Relaxed structures: Hf2W7

In Hf2W7, every Hf atom was replaced by Ti, Mn or Nb. Each began in the structure of Hf2W7, and the atoms and the lattice relaxed within its symmetry.

Hf2W7 (P-3m1), relaxed in optPBE-vdW (VASP):
{"group": "P-3m1", "cell": {"a": 4.585, "c": 8.438}, "sites": [["Hf", "2d", "1/3", "2/3", 0.2215], ["W", "1a", 0, 0, 0], ["W", "2c", 0, 0, 0.3401], ["W", "2d", "1/3", "2/3", 0.5628], ["W", "2d", "1/3", "2/3", 0.8871]]}

Ti2W7 (P-3m1), relaxed in PBEsol (VASP):
{"group": "P-3m1", "cell": {"a": 4.449, "c": 8.163}, "sites": [["Ti", "2d", "1/3", "2/3", 0.2208], ["W", "1a", 0, 0, 0], ["W", "2c", 0, 0, 0.3353], ["W", "2d", "1/3", "2/3", 0.5603], ["W", "2d", "1/3", "2/3", 0.8877]]}

Ti2W7 (P-3m1), relaxed in optPBE-vdW (VASP):
{"group": "P-3m1", "cell": {"a": 4.502, "c": 8.261}, "sites": [["Ti", "2d", "1/3", "2/3", 0.2208], ["W", "1a", 0, 0, 0], ["W", "2c", 0, 0, 0.3354], ["W", "2d", "1/3", "2/3", 0.5609], ["W", "2d", "1/3", "2/3", 0.8876]]}

Mn2W7 (P-3m1), spin-polarized, relaxed in PBEsol (VASP):
{"group": "P-3m1", "cell": {"a": 4.377, "c": 7.993}, "sites": [["Mn", "2d", "1/3", "2/3", 0.2223], ["W", "1a", 0, 0, 0], ["W", "2c", 0, 0, 0.3307], ["W", "2d", "1/3", "2/3", 0.556], ["W", "2d", "1/3", "2/3", 0.8908]]}

Mn2W7 (P-3m1), spin-polarized, relaxed in optPBE-vdW (VASP):
{"group": "P-3m1", "cell": {"a": 4.431, "c": 8.099}, "sites": [["Mn", "2d", "1/3", "2/3", 0.2221], ["W", "1a", 0, 0, 0], ["W", "2c", 0, 0, 0.3312], ["W", "2d", "1/3", "2/3", 0.5566], ["W", "2d", "1/3", "2/3", 0.8905]]}

Nb2W7 (P-3m1), relaxed in PBEsol (VASP):
{"group": "P-3m1", "cell": {"a": 4.491, "c": 8.264}, "sites": [["Nb", "2d", "1/3", "2/3", 0.2218], ["W", "1a", 0, 0, 0], ["W", "2c", 0, 0, 0.3357], ["W", "2d", "1/3", "2/3", 0.5575], ["W", "2d", "1/3", "2/3", 0.8881]]}

Nb2W7 (P-3m1), relaxed in optPBE-vdW (VASP):
{"group": "P-3m1", "cell": {"a": 4.543, "c": 8.361}, "sites": [["Nb", "2d", "1/3", "2/3", 0.2219], ["W", "1a", 0, 0, 0], ["W", "2c", 0, 0, 0.3358], ["W", "2d", "1/3", "2/3", 0.5577], ["W", "2d", "1/3", "2/3", 0.8881]]}

Ti2W7 (P-3m1), held on the lattice of Hf2W7, relaxed in r2SCAN (VASP):
{"group": "P-3m1", "cell": {"a": 4.563, "c": 8.366}, "sites": [["Ti", "2d", "1/3", "2/3", 0.2205], ["W", "1a", 0, 0, 0], ["W", "2c", 0, 0, 0.3366], ["W", "2d", "1/3", "2/3", 0.5636], ["W", "2d", "1/3", "2/3", 0.887]]}

Ti2W7 (P-3m1), held on the lattice of Hf2W7, relaxed in PBEsol (VASP):
{"group": "P-3m1", "cell": {"a": 4.528, "c": 8.334}, "sites": [["Ti", "2d", "1/3", "2/3", 0.2208], ["W", "1a", 0, 0, 0], ["W", "2c", 0, 0, 0.3362], ["W", "2d", "1/3", "2/3", 0.5619], ["W", "2d", "1/3", "2/3", 0.8873]]}

Ti2W7 (P-3m1), held on the lattice of Hf2W7, relaxed in optPBE-vdW (VASP):
{"group": "P-3m1", "cell": {"a": 4.585, "c": 8.438}, "sites": [["Ti", "2d", "1/3", "2/3", 0.2208], ["W", "1a", 0, 0, 0], ["W", "2c", 0, 0, 0.3363], ["W", "2d", "1/3", "2/3", 0.5626], ["W", "2d", "1/3", "2/3", 0.8872]]}
